Relaxed structures from a DFT study of interstitial Co inside the layer in free-standing monolayer 2H-MoSe2

They can include metastable forms and reference structures, such as a clean host or a free molecule. Learned potentials proposed many of the starting structures, and made any amorphous part.

A slab (CoMo36Se72, net moment 1 μB), relaxed in HSE06:
109
Lattice="19.6876 0 0 -9.8438 17.05 0 0 0 19" pbc="T T F"
Se 6.55 1.892 7.233
Se 9.845 1.892 7.219
Se 13.139 1.893 7.233
Se -1.642 4.74 7.247
Se 1.644 4.74 7.247
Se 4.918 4.727 7.228
Se 8.202 4.728 7.217
Se 11.488 4.728 7.217
Se 14.772 4.727 7.229
Se -3.279 7.581 7.215
Se 0.001 7.579 7.222
Se 3.282 7.581 7.215
Se 6.561 7.568 7.214
Se 9.845 7.567 7.213
Se 13.129 7.568 7.214
Se -4.92 10.418 7.214
Se -1.64 10.425 7.213
Se 1.643 10.425 7.213
Se 4.922 10.418 7.214
Se 8.202 10.406 7.223
Se 11.488 10.406 7.224
Se 9.844 13.23 7.242
Se -6.568 13.255 7.23
Se -3.292 13.269 7.226
Se 0.001 13.266 7.215
Se 3.294 13.269 7.226
Se 6.571 13.256 7.231
Se -4.948 16.11 7.248
Se -1.646 16.105 7.22
Se 1.648 16.105 7.22
Se 4.949 16.11 7.247
Se 0.001 1.928 7.282
Se 3.265 1.891 7.264
Se 16.425 1.891 7.265
Se -8.259 16.106 7.337
Se 8.259 16.107 7.336
Mo 3.29 0.015 8.925
Mo 9.844 -0.002 8.868
Mo 16.397 0.016 8.925
Mo 4.919 2.845 8.895
Mo 8.204 2.838 8.871
Mo 11.485 2.838 8.871
Mo 14.771 2.845 8.895
Mo -1.65 2.873 8.927
Mo 1.653 2.873 8.927
Mo -3.288 5.701 8.878
Mo 0.001 5.702 8.889
Mo 3.291 5.701 8.878
Mo 6.564 5.678 8.869
Mo 9.845 5.675 8.865
Mo 13.126 5.678 8.869
Mo -4.919 8.524 8.864
Mo -1.64 8.533 8.867
Mo 1.643 8.533 8.866
Mo 4.922 8.524 8.864
Mo 8.202 8.508 8.865
Mo 11.488 8.509 8.865
Mo 9.845 11.335 8.884
Mo -6.551 11.353 8.874
Mo -3.281 11.365 8.866
Mo 0.001 11.371 8.863
Mo 3.283 11.365 8.866
Mo 6.554 11.353 8.874
Mo 8.215 14.12 8.909
Mo 11.477 14.117 8.909
Mo -4.93 14.206 8.888
Mo -1.639 14.21 8.868
Mo 1.642 14.21 8.868
Mo 4.932 14.206 8.888
Mo -3.28 17.046 8.88
Mo 3.281 17.047 8.88
Mo 0 0.131 8.984
Se 6.573 1.893 10.529
Se 9.845 1.891 10.52
Se 13.116 1.893 10.529
Se 4.93 4.749 10.531
Se 8.206 4.733 10.518
Se 11.483 4.733 10.518
Se 14.76 4.749 10.531
Se -1.66 4.794 10.545
Se 1.662 4.794 10.545
Se -3.283 7.597 10.521
Se 0.001 7.603 10.525
Se 3.286 7.597 10.521
Se 6.561 7.572 10.515
Se 9.845 7.565 10.515
Se 13.129 7.572 10.515
Se -4.913 10.41 10.52
Se -1.638 10.426 10.515
Se 1.64 10.426 10.515
Se 4.915 10.41 10.52
Se 8.194 10.389 10.522
Se 11.496 10.389 10.522
Se -6.541 13.22 10.549
Se 6.545 13.221 10.548
Se -3.275 13.256 10.521
Se 0.001 13.261 10.517
Se 3.277 13.256 10.521
Se -4.899 16.097 10.544
Se -1.634 16.099 10.522
Se 1.635 16.099 10.522
Se 4.9 16.097 10.545
Se 3.297 1.909 10.567
Se 16.393 1.909 10.567
Se 9.845 13.191 10.562
Se -8.136 16.027 10.592
Se 8.137 16.029 10.59
Se 0.001 2.098 10.666
Co 0 0.061 11.787

A slab (CoMo36Se72, charge +2, net moment 1 μB), relaxed in HSE06:
109
Lattice="19.6876 0 0 -9.8438 17.05 0 0 0 19" pbc="T T F"
Se -1.642 4.921 7.748
Se -8.044 16.008 7.748
Se 4.758 16.008 7.747
Se 3.306 1.891 7.85
Se 6.574 1.898 7.844
Se 9.829 1.898 7.844
Se 13.097 1.891 7.85
Se 8.201 4.74 7.845
Se 1.65 4.758 7.85
Se 14.753 4.758 7.85
Se -3.3 7.624 7.849
Se 0.015 7.625 7.849
Se 3.29 7.585 7.844
Se 6.566 7.574 7.845
Se 9.837 7.574 7.845
Se 13.112 7.585 7.844
Se -4.919 10.421 7.841
Se -1.642 10.431 7.843
Se 1.634 10.421 7.841
Se 4.918 10.404 7.844
Se 11.485 10.404 7.844
Se -6.531 13.221 7.849
Se 3.246 13.221 7.849
Se 9.857 13.238 7.85
Se -3.272 13.253 7.843
Se -0.013 13.253 7.843
Se -4.874 16.092 7.849
Se -1.642 16.096 7.841
Se 1.589 16.092 7.849
Se 0.016 1.903 7.899
Se 16.386 1.902 7.899
Se 4.929 4.74 7.852
Se 11.474 4.74 7.852
Se 8.201 10.408 7.852
Se 6.546 13.238 7.85
Se 8.2 16.081 7.899
Mo 6.586 0.004 9.501
Mo 9.816 0.004 9.501
Co 18.044 0.945 9.498
Mo 4.936 2.836 9.5
Mo 8.201 2.849 9.501
Mo 11.467 2.836 9.501
Mo 1.69 2.87 9.5
Mo 14.713 2.87 9.5
Mo -1.642 3.238 9.501
Mo -3.276 5.729 9.5
Mo -0.008 5.729 9.5
Mo 3.283 5.698 9.5
Mo 6.566 5.685 9.501
Mo 9.836 5.685 9.501
Mo 13.12 5.698 9.501
Mo 1.656 8.543 9.501
Mo 4.928 8.519 9.501
Mo 8.201 8.517 9.501
Mo 11.475 8.519 9.501
Mo 14.747 8.543 9.501
Mo -1.642 8.551 9.501
Mo 3.271 11.341 9.501
Mo 13.132 11.341 9.501
Mo -3.281 11.367 9.501
Mo -0.004 11.367 9.501
Mo 6.549 11.354 9.501
Mo 9.854 11.354 9.501
Mo 8.201 14.148 9.5
Mo -8.161 14.19 9.5
Mo -4.9 14.194 9.501
Mo -1.642 14.204 9.501
Mo 1.616 14.194 9.501
Mo 4.876 14.189 9.5
Mo 6.216 16.85 9.499
Mo -9.501 16.85 9.5
Mo -6.527 17.02 9.5
Mo 3.242 17.02 9.5
Se 0.015 1.903 11.101
Se 16.387 1.903 11.1
Se 4.929 4.74 11.149
Se 11.474 4.74 11.149
Se 8.202 10.408 11.149
Se 8.201 16.082 11.1
Se 3.305 1.891 11.15
Se 6.574 1.898 11.157
Se 9.829 1.898 11.157
Se 13.097 1.891 11.151
Se 8.201 4.74 11.156
Se 1.65 4.758 11.15
Se 14.753 4.758 11.151
Se -3.3 7.624 11.152
Se 0.015 7.624 11.152
Se 3.29 7.585 11.157
Se 6.566 7.574 11.156
Se 9.837 7.574 11.156
Se 13.113 7.585 11.157
Se -4.919 10.421 11.16
Se -1.642 10.431 11.159
Se 1.634 10.421 11.16
Se 4.918 10.404 11.157
Se 11.485 10.404 11.157
Se -6.532 13.221 11.152
Se 3.247 13.221 11.152
Se 6.546 13.238 11.151
Se 9.857 13.239 11.151
Se -3.272 13.254 11.159
Se -0.013 13.254 11.159
Se -4.874 16.092 11.152
Se -1.643 16.096 11.16
Se 1.589 16.092 11.152
Se -1.642 4.921 11.253
Se -8.044 16.009 11.253
Se 4.759 16.009 11.252

A slab (CoMo36Se72, charge +1), relaxed in HSE06:
109
Lattice="19.6876 0 0 -9.8438 17.05 0 0 0 19" pbc="T T F"
Se 0.241 2.038 7.702
Se 16.163 2.034 7.703
Se 8.199 15.824 7.703
Co 18.048 0.948 7.751
Se -1.643 4.859 7.816
Se -8.101 16.044 7.817
Se 4.814 16.043 7.816
Se 3.368 1.91 7.91
Se 13.036 1.91 7.91
Se 1.696 4.807 7.91
Se 14.708 4.806 7.91
Se -3.296 7.619 7.939
Se 0.011 7.619 7.939
Se -6.537 13.231 7.939
Se 3.251 13.23 7.939
Se 6.529 13.179 7.91
Se 9.873 13.179 7.91
Se -4.883 16.095 7.939
Se 1.597 16.095 7.939
Se 6.587 1.902 7.969
Se 9.816 1.902 7.968
Se 8.201 4.744 7.992
Se 4.948 4.754 7.974
Se 11.454 4.754 7.974
Se 3.298 7.598 7.969
Se 6.567 7.575 7.992
Se 9.836 7.575 7.992
Se 13.105 7.598 7.968
Se -4.922 10.422 7.964
Se -1.643 10.432 7.959
Se 1.637 10.422 7.965
Se 4.912 10.395 7.969
Se 8.201 10.388 7.974
Se 11.49 10.395 7.969
Se -3.273 13.257 7.959
Se -0.012 13.256 7.959
Se -1.643 16.102 7.964
Mo -1.641 2.944 9.363
Mo -9.759 17.002 9.364
Mo 6.472 16.999 9.363
Mo 3.285 0 9.547
Mo 13.117 0 9.547
Mo 1.703 2.88 9.528
Mo 14.7 2.88 9.528
Mo -3.285 5.69 9.547
Mo 0 5.69 9.547
Mo 8.201 14.135 9.528
Mo -8.202 14.205 9.547
Mo 4.916 14.205 9.547
Mo 6.567 0.004 9.614
Mo 9.835 0.004 9.614
Mo 4.942 2.845 9.61
Mo 8.202 2.845 9.637
Mo 11.461 2.844 9.61
Mo 3.292 5.703 9.61
Mo 6.566 5.687 9.644
Mo 9.837 5.687 9.644
Mo 13.111 5.702 9.61
Mo -1.643 8.532 9.597
Mo 1.645 8.53 9.614
Mo 4.922 8.525 9.637
Mo 8.201 8.521 9.644
Mo 11.481 8.525 9.637
Mo 14.758 8.53 9.614
Mo 6.551 11.348 9.61
Mo 9.851 11.349 9.61
Mo -3.282 11.368 9.616
Mo -0.003 11.368 9.616
Mo 3.279 11.361 9.614
Mo 13.124 11.361 9.614
Mo -4.919 14.207 9.597
Mo -1.643 14.209 9.616
Mo 1.634 14.207 9.598
Se -0.031 1.879 11.008
Se 16.435 1.878 11.006
Se 8.201 16.138 11.007
Se 3.266 1.888 11.216
Se 13.138 1.888 11.216
Se -1.642 4.699 11.166
Se 1.625 4.729 11.216
Se 14.778 4.729 11.216
Se -3.277 7.556 11.236
Se -0.008 7.556 11.236
Se -6.582 13.279 11.236
Se 3.296 13.279 11.237
Se 6.561 13.279 11.216
Se 9.842 13.279 11.216
Se -8.238 16.123 11.166
Se -4.947 16.11 11.236
Se 1.661 16.11 11.236
Se 4.953 16.123 11.166
Se 6.558 1.89 11.279
Se 9.845 1.89 11.279
Se 4.913 4.733 11.276
Se 8.202 4.735 11.298
Se 11.49 4.733 11.276
Se 3.273 7.58 11.279
Se 6.559 7.58 11.298
Se 9.844 7.58 11.298
Se 13.13 7.579 11.279
Se -4.922 10.422 11.269
Se -1.643 10.414 11.264
Se 1.637 10.422 11.269
Se 4.916 10.426 11.279
Se 8.201 10.429 11.276
Se 11.486 10.426 11.279
Se -3.289 13.266 11.264
Se 0.004 13.266 11.264
Se -1.643 16.102 11.269

A slab (CoMo36Se72, charge +1, net moment 2 μB), relaxed in HSE06:
109
Lattice="19.6876 0 0 -9.8438 17.05 0 0 0 19" pbc="T T F"
Se -1.638 5.002 7.728
Se 0.069 1.975 7.775
Se 16.343 1.976 7.777
Se -8.058 15.997 7.804
Se 4.786 16 7.809
Se 3.328 1.883 7.873
Se 6.582 1.893 7.904
Se 9.832 1.893 7.905
Se 13.085 1.883 7.877
Se 4.939 4.738 7.901
Se 8.206 4.735 7.908
Se 11.474 4.738 7.902
Se 1.668 4.784 7.86
Se 14.744 4.784 7.862
Se 3.298 7.597 7.896
Se 6.57 7.571 7.909
Se 9.842 7.571 7.909
Se 13.115 7.596 7.896
Se -3.301 7.665 7.878
Se 0.026 7.665 7.878
Se -4.916 10.437 7.903
Se 1.642 10.437 7.903
Se 4.919 10.403 7.908
Se 8.206 10.399 7.913
Se 11.493 10.403 7.908
Se -1.637 10.455 7.9
Se -6.526 13.222 7.908
Se 3.252 13.223 7.91
Se 6.544 13.22 7.905
Se 9.867 13.219 7.903
Se -3.268 13.264 7.91
Se -0.006 13.264 7.911
Se 8.206 16.01 7.855
Se -4.876 16.09 7.907
Se -1.637 16.099 7.909
Se 1.603 16.09 7.909
Co 18.05 0.995 9.095
Mo -1.639 3.231 9.392
Mo 4.933 2.833 9.546
Mo 11.479 2.833 9.548
Mo 1.69 2.869 9.482
Mo 14.722 2.87 9.486
Mo 3.285 5.7 9.537
Mo 13.127 5.7 9.538
Mo -3.274 5.755 9.5
Mo -0.002 5.755 9.499
Mo -1.637 8.565 9.541
Mo 8.207 14.134 9.545
Mo -9.589 16.847 9.506
Mo 6.316 16.849 9.512
Mo -6.541 17.026 9.537
Mo 3.266 17.026 9.541
Mo 6.583 0.004 9.562
Mo 9.83 0.004 9.563
Mo 8.206 2.845 9.563
Mo 6.569 5.68 9.559
Mo 9.844 5.68 9.56
Mo 4.929 8.517 9.561
Mo 8.206 8.512 9.564
Mo 11.483 8.517 9.561
Mo -4.934 8.552 9.551
Mo 1.659 8.552 9.551
Mo -6.552 11.347 9.565
Mo 3.277 11.348 9.566
Mo 6.554 11.343 9.56
Mo 9.858 11.343 9.559
Mo -3.277 11.376 9.564
Mo 0.002 11.376 9.564
Mo -8.159 14.179 9.551
Mo -4.903 14.197 9.563
Mo -1.637 14.211 9.568
Mo 1.629 14.197 9.565
Mo 4.885 14.18 9.554
Se -0.048 1.891 10.998
Se 16.457 1.894 11.004
Se 8.208 16.054 11.122
Se 3.267 1.899 11.175
Se 6.565 1.9 11.213
Se 9.847 1.9 11.214
Se 13.144 1.899 11.178
Se 1.628 4.74 11.154
Se 4.916 4.734 11.196
Se 8.206 4.736 11.215
Se 11.496 4.735 11.197
Se 14.784 4.741 11.156
Se -1.637 4.877 11.203
Se -3.288 7.614 11.186
Se 0.013 7.614 11.185
Se 3.284 7.576 11.206
Se 6.566 7.567 11.216
Se 9.846 7.568 11.216
Se 13.128 7.577 11.207
Se -4.914 10.422 11.219
Se -1.637 10.431 11.214
Se 1.639 10.422 11.22
Se 4.922 10.402 11.219
Se 8.207 10.405 11.211
Se 11.49 10.402 11.218
Se -6.537 13.232 11.215
Se 3.262 13.232 11.217
Se 6.559 13.234 11.204
Se 9.855 13.234 11.203
Se -3.272 13.262 11.223
Se -0.003 13.262 11.223
Se -4.899 16.103 11.204
Se -1.638 16.104 11.223
Se 1.623 16.103 11.206
Se -8.1 16.035 11.267
Se 4.825 16.034 11.272

A slab (CoMo36Se72, net moment 1 μB), relaxed in HSE06:
109
Lattice="19.6876 0 0 -9.8438 17.05 0 0 0 19" pbc="T T F"
Se 6.559 1.892 7.719
Se 9.847 1.892 7.719
Se 4.911 4.728 7.731
Se 8.203 4.735 7.706
Se 11.495 4.728 7.731
Se -3.282 7.575 7.747
Se 0.001 7.575 7.748
Se 3.279 7.574 7.718
Se 6.563 7.576 7.706
Se 9.843 7.576 7.705
Se 13.128 7.574 7.717
Se -4.92 10.42 7.712
Se -1.64 10.417 7.713
Se 1.639 10.42 7.712
Se 4.922 10.421 7.718
Se 8.203 10.43 7.731
Se 11.484 10.421 7.717
Se -6.564 13.26 7.748
Se -3.282 13.261 7.714
Se 0.002 13.261 7.714
Se 3.284 13.261 7.749
Se -4.923 16.103 7.749
Se -1.64 16.1 7.713
Se 1.642 16.103 7.749
Se 3.258 1.887 7.793
Se 13.148 1.886 7.793
Se 1.624 4.718 7.793
Se 14.783 4.718 7.793
Se -1.64 4.767 7.785
Se 6.568 13.283 7.793
Se 9.838 13.283 7.792
Se -8.175 16.086 7.785
Se 4.895 16.086 7.786
Se -0.039 1.87 8.035
Se 16.445 1.87 8.035
Se 8.203 16.146 8.035
Mo 6.581 -0.001 9.374
Mo 9.826 -0.001 9.374
Mo 4.943 2.836 9.392
Mo 8.203 2.843 9.362
Mo 11.463 2.836 9.392
Mo -3.276 5.727 9.446
Mo -0.005 5.727 9.446
Mo 3.289 5.703 9.392
Mo 6.567 5.684 9.36
Mo 9.84 5.684 9.359
Mo 13.118 5.703 9.391
Mo -4.931 8.54 9.373
Mo -1.641 8.547 9.385
Mo 1.65 8.54 9.374
Mo 4.924 8.522 9.361
Mo 8.203 8.519 9.359
Mo 11.483 8.522 9.36
Mo -6.553 11.35 9.373
Mo 3.272 11.35 9.374
Mo 6.548 11.348 9.391
Mo 9.859 11.348 9.391
Mo -3.278 11.368 9.364
Mo -0.003 11.368 9.364
Mo -8.162 14.189 9.446
Mo -4.902 14.196 9.386
Mo -1.64 14.203 9.364
Mo 1.621 14.196 9.386
Mo 4.882 14.189 9.447
Mo -6.527 17.023 9.447
Mo 3.246 17.023 9.447
Mo 1.706 2.877 9.489
Mo 14.699 2.878 9.489
Mo 8.203 14.129 9.489
Mo -1.64 3.104 9.621
Mo -9.615 16.917 9.622
Mo 6.335 16.918 9.624
Co 18.045 0.942 10.524
Se 6.59 1.893 11.027
Se 9.816 1.893 11.027
Se 4.945 4.748 11.026
Se 8.203 4.74 11.009
Se 11.462 4.748 11.025
Se -3.298 7.648 11.05
Se 0.017 7.648 11.05
Se 3.295 7.6 11.027
Se 6.567 7.574 11.009
Se 9.84 7.574 11.008
Se 13.111 7.601 11.026
Se -4.913 10.423 11.023
Se -1.641 10.439 11.024
Se 1.632 10.423 11.023
Se 4.908 10.394 11.027
Se 8.203 10.391 11.025
Se 11.499 10.394 11.026
Se -3.263 13.249 11.024
Se -0.018 13.249 11.025
Se -1.641 16.091 11.024
Se 3.366 1.893 11.087
Se 13.04 1.894 11.088
Se 1.683 4.808 11.086
Se 14.723 4.809 11.085
Se -6.509 13.209 11.05
Se 3.228 13.209 11.051
Se 6.52 13.185 11.087
Se 9.887 13.185 11.086
Se -4.852 16.08 11.05
Se 1.571 16.081 11.051
Se -1.64 4.958 11.208
Se -8.01 15.99 11.209
Se 4.73 15.991 11.21
Se 0.195 2.012 11.294
Se 16.211 2.018 11.294
Se 8.209 15.867 11.295

A slab (CoMo36Se72, net moment 1 μB), relaxed in HSE06:
109
Lattice="19.6876 0 0 -9.8438 17.05 0 0 0 19" pbc="T T F"
Se 0.202 2.01 7.705
Se 16.2 2.001 7.704
Se 8.193 15.871 7.704
Se -1.642 4.956 7.791
Se -8.013 15.991 7.791
Se 4.726 15.989 7.79
Se 3.366 1.894 7.914
Se 13.038 1.893 7.914
Se 1.682 4.809 7.914
Se 14.721 4.809 7.913
Se 6.518 13.186 7.914
Se 9.884 13.186 7.913
Se 6.589 1.893 7.975
Se 9.814 1.893 7.975
Se 4.944 4.748 7.976
Se 8.202 4.74 7.993
Se 11.459 4.748 7.976
Se -3.3 7.647 7.95
Se 0.015 7.648 7.95
Se 3.294 7.601 7.975
Se 6.565 7.574 7.993
Se 9.838 7.574 7.993
Se 13.109 7.601 7.974
Se -4.915 10.423 7.977
Se -1.642 10.439 7.977
Se 1.63 10.423 7.978
Se 4.906 10.394 7.975
Se 8.201 10.391 7.976
Se 11.496 10.394 7.974
Se -6.511 13.21 7.95
Se -3.265 13.249 7.977
Se -0.02 13.249 7.977
Se 3.226 13.209 7.951
Se -4.853 16.081 7.95
Se -1.643 16.091 7.978
Se 1.568 16.08 7.951
Co 18.047 0.947 8.474
Mo -1.641 3.102 9.377
Mo -9.619 16.919 9.377
Mo 6.331 16.916 9.377
Mo 1.706 2.879 9.512
Mo 14.699 2.879 9.511
Mo 8.203 14.132 9.511
Mo 6.579 -0.001 9.627
Mo 9.824 -0.001 9.628
Mo 4.942 2.836 9.61
Mo 8.202 2.843 9.641
Mo 11.461 2.836 9.61
Mo -3.278 5.725 9.554
Mo -0.007 5.726 9.554
Mo 3.287 5.703 9.61
Mo 6.565 5.684 9.642
Mo 9.838 5.685 9.642
Mo 13.117 5.703 9.609
Mo -1.642 8.546 9.615
Mo 1.648 8.539 9.627
Mo 4.922 8.523 9.64
Mo 8.202 8.519 9.642
Mo 11.481 8.523 9.64
Mo 14.755 8.539 9.627
Mo 3.27 11.349 9.627
Mo 6.546 11.349 9.61
Mo 9.857 11.349 9.609
Mo 13.132 11.35 9.627
Mo -3.28 11.367 9.637
Mo -0.005 11.367 9.637
Mo -8.165 14.19 9.554
Mo -4.904 14.196 9.615
Mo -1.643 14.203 9.637
Mo 1.619 14.195 9.615
Mo 4.879 14.189 9.554
Mo -6.529 17.022 9.554
Mo 3.244 17.022 9.554
Se -0.04 1.871 10.966
Se 16.445 1.87 10.963
Se 8.202 16.149 10.963
Se 3.256 1.887 11.208
Se 13.148 1.887 11.207
Se 1.622 4.718 11.208
Se 14.782 4.718 11.208
Se -1.642 4.765 11.214
Se 6.567 13.284 11.207
Se 9.836 13.284 11.208
Se -8.178 16.086 11.214
Se 4.892 16.085 11.215
Se 6.558 1.892 11.284
Se 9.846 1.892 11.284
Se 4.909 4.729 11.271
Se 8.202 4.735 11.296
Se 11.494 4.728 11.27
Se -3.284 7.574 11.252
Se -0.001 7.574 11.252
Se 3.277 7.574 11.284
Se 6.561 7.577 11.296
Se 9.842 7.577 11.296
Se 13.126 7.574 11.283
Se -4.922 10.419 11.288
Se -1.643 10.416 11.287
Se 1.637 10.419 11.289
Se 4.921 10.422 11.284
Se 8.202 10.431 11.27
Se 11.482 10.422 11.283
Se -6.567 13.261 11.252
Se -3.285 13.26 11.287
Se -0.001 13.26 11.287
Se 3.281 13.26 11.253
Se -4.925 16.103 11.252
Se -1.643 16.099 11.289
Se 1.64 16.103 11.253

A slab (CoMo36Se72, charge +2, net moment 1 μB), relaxed in rev-vdW-DF2:
109
Lattice="19.8217 0 0 -9.9108 17.1661 0 0 0 19" pbc="T T F"
Se -1.651 4.984 7.698
Se -8.125 16.125 7.746
Se 4.824 16.126 7.745
Se 0 1.934 7.837
Se 3.327 1.902 7.835
Se 6.619 1.912 7.838
Se 9.9 1.912 7.838
Se 13.193 1.902 7.834
Se 16.521 1.934 7.837
Se 1.664 4.794 7.826
Se 4.966 4.772 7.842
Se 8.26 4.772 7.839
Se 11.553 4.772 7.842
Se 14.856 4.795 7.825
Se 3.318 7.64 7.835
Se 6.613 7.625 7.841
Se 9.906 7.625 7.841
Se 13.202 7.64 7.836
Se -3.325 7.693 7.83
Se 0.022 7.693 7.83
Se -4.955 10.503 7.836
Se -1.651 10.515 7.835
Se 1.653 10.503 7.836
Se 4.957 10.478 7.843
Se 11.563 10.478 7.844
Se -3.297 13.354 7.842
Se -0.005 13.354 7.841
Se -4.918 16.208 7.848
Se -1.651 16.211 7.839
Se 1.616 16.208 7.847
Se 8.26 10.476 7.852
Se -6.586 13.319 7.852
Se 3.284 13.319 7.851
Se 6.597 13.326 7.853
Se 9.924 13.325 7.854
Se 8.261 16.187 7.893
Co 18.172 0.995 9.365
Mo 6.627 0.008 9.519
Mo 9.892 0.008 9.518
Mo 1.687 2.885 9.492
Mo 4.964 2.857 9.514
Mo 8.26 2.869 9.518
Mo 11.555 2.857 9.513
Mo 14.833 2.886 9.491
Mo -1.651 3.287 9.455
Mo 3.305 5.734 9.509
Mo 6.612 5.723 9.517
Mo 9.907 5.723 9.517
Mo 13.214 5.734 9.508
Mo -3.3 5.774 9.493
Mo -0.003 5.774 9.493
Mo -1.651 8.613 9.507
Mo 1.671 8.606 9.512
Mo 4.963 8.576 9.519
Mo 8.26 8.572 9.522
Mo 11.556 8.576 9.519
Mo 14.849 8.606 9.513
Mo 3.301 11.423 9.522
Mo 6.6 11.427 9.525
Mo 9.92 11.427 9.526
Mo 13.219 11.423 9.523
Mo -3.304 11.451 9.518
Mo 0.002 11.451 9.518
Mo 8.261 14.245 9.532
Mo -8.233 14.288 9.527
Mo -4.942 14.298 9.523
Mo -1.651 14.308 9.52
Mo 1.64 14.298 9.521
Mo 4.931 14.288 9.525
Mo -9.598 16.955 9.522
Mo 6.297 16.958 9.52
Mo -6.59 17.147 9.517
Mo 3.288 17.147 9.516
Se -0.036 1.908 11.076
Se 16.555 1.908 11.077
Se 8.259 16.19 11.131
Se 3.308 1.912 11.182
Se 6.615 1.915 11.196
Se 9.905 1.915 11.195
Se 13.211 1.912 11.18
Se 1.647 4.783 11.171
Se 4.958 4.772 11.184
Se 8.26 4.772 11.196
Se 11.562 4.771 11.184
Se 14.872 4.784 11.171
Se 3.31 7.632 11.192
Se 6.611 7.621 11.198
Se 9.909 7.621 11.198
Se 13.209 7.631 11.192
Se -3.318 7.674 11.179
Se 0.016 7.674 11.179
Se -4.95 10.494 11.2
Se -1.651 10.504 11.193
Se 1.649 10.494 11.199
Se 4.954 10.473 11.202
Se 8.259 10.472 11.198
Se 11.565 10.472 11.202
Se -6.582 13.318 11.198
Se 3.28 13.319 11.197
Se 6.595 13.323 11.203
Se 9.925 13.322 11.204
Se -3.295 13.351 11.199
Se -0.006 13.351 11.199
Se -4.919 16.213 11.192
Se -1.651 16.213 11.2
Se 1.618 16.213 11.19
Se -1.651 4.943 11.262
Se -8.126 16.134 11.302
Se 4.825 16.135 11.299

A slab (CoMo36Se72, charge +1, net moment 2 μB), relaxed in rev-vdW-DF2:
109
Lattice="19.8217 0 0 -9.9108 17.1661 0 0 0 19" pbc="T T F"
Se 4.74 16.088 7.707
Se 0.066 1.945 7.842
Se 13.169 1.9 7.835
Se 16.433 1.904 7.756
Se 14.859 4.803 7.844
Se -1.636 4.932 7.769
Se 3.244 13.292 7.85
Se 6.578 13.316 7.835
Se 9.938 13.328 7.844
Se -8.109 16.144 7.769
Se 8.213 16.14 7.756
Se 3.343 1.909 7.872
Se 6.621 1.911 7.874
Se 9.891 1.91 7.864
Se 1.673 4.801 7.872
Se 4.97 4.777 7.879
Se 8.261 4.774 7.874
Se 11.555 4.776 7.868
Se 3.314 7.64 7.874
Se 6.613 7.628 7.874
Se 9.91 7.629 7.872
Se 13.207 7.64 7.868
Se -3.314 7.669 7.873
Se 0.017 7.671 7.876
Se -4.953 10.492 7.872
Se -1.658 10.496 7.874
Se 1.637 10.483 7.869
Se 4.948 10.472 7.864
Se 8.262 10.48 7.868
Se 11.569 10.479 7.868
Se -6.578 13.322 7.873
Se -3.302 13.343 7.874
Se -0.029 13.335 7.867
Se -4.911 16.206 7.876
Se -1.666 16.203 7.869
Se 1.571 16.19 7.85
Co 18.134 0.933 9.11
Mo 6.265 16.968 9.412
Mo 9.88 0 9.541
Mo 1.71 2.895 9.539
Mo 4.978 2.863 9.55
Mo 8.263 2.868 9.55
Mo 11.551 2.854 9.529
Mo 14.826 2.881 9.48
Mo -1.612 3.189 9.507
Mo -3.291 5.748 9.529
Mo 3.316 5.74 9.55
Mo 9.911 5.725 9.546
Mo 13.217 5.731 9.534
Mo 0.002 5.764 9.544
Mo 4.963 8.583 9.549
Mo 8.262 8.582 9.546
Mo 11.559 8.581 9.548
Mo 14.853 8.595 9.548
Mo 3.289 11.417 9.541
Mo 6.595 11.437 9.529
Mo 9.92 11.442 9.534
Mo 13.218 11.427 9.548
Mo -8.23 14.303 9.529
Mo 1.619 14.286 9.534
Mo 4.893 14.276 9.5
Mo 8.257 14.261 9.48
Mo -9.607 17.036 9.507
Mo -6.57 17.147 9.544
Mo 3.247 17.127 9.5
Mo 6.626 0.004 9.553
Mo 6.617 5.728 9.552
Mo -1.651 8.6 9.551
Mo 1.665 8.597 9.553
Mo -3.307 11.442 9.554
Mo -0.009 11.44 9.552
Mo -4.94 14.297 9.551
Mo -1.66 14.3 9.552
Se 16.547 1.866 11.023
Se 8.238 16.258 11.023
Se 0.032 1.926 11.134
Se 3.328 1.911 11.219
Se 6.622 1.914 11.23
Se 9.912 1.909 11.218
Se 13.22 1.891 11.175
Se 1.667 4.788 11.219
Se 4.967 4.775 11.223
Se 8.267 4.774 11.226
Se 11.568 4.763 11.207
Se 14.871 4.753 11.189
Se -3.316 7.648 11.214
Se 3.317 7.639 11.229
Se 6.616 7.633 11.226
Se 9.91 7.629 11.224
Se 13.209 7.626 11.221
Se 0.013 7.661 11.225
Se -4.958 10.489 11.23
Se -1.657 10.494 11.232
Se 1.646 10.492 11.23
Se 4.958 10.49 11.218
Se 8.257 10.498 11.207
Se 11.557 10.487 11.221
Se -6.598 13.331 11.215
Se -3.303 13.345 11.232
Se -0.012 13.345 11.225
Se 3.275 13.322 11.202
Se 6.596 13.364 11.175
Se 9.9 13.363 11.189
Se 4.828 16.139 11.239
Se -4.921 16.207 11.226
Se -1.654 16.207 11.23
Se 1.612 16.202 11.202
Se -1.647 4.891 11.293
Se -8.15 16.156 11.293
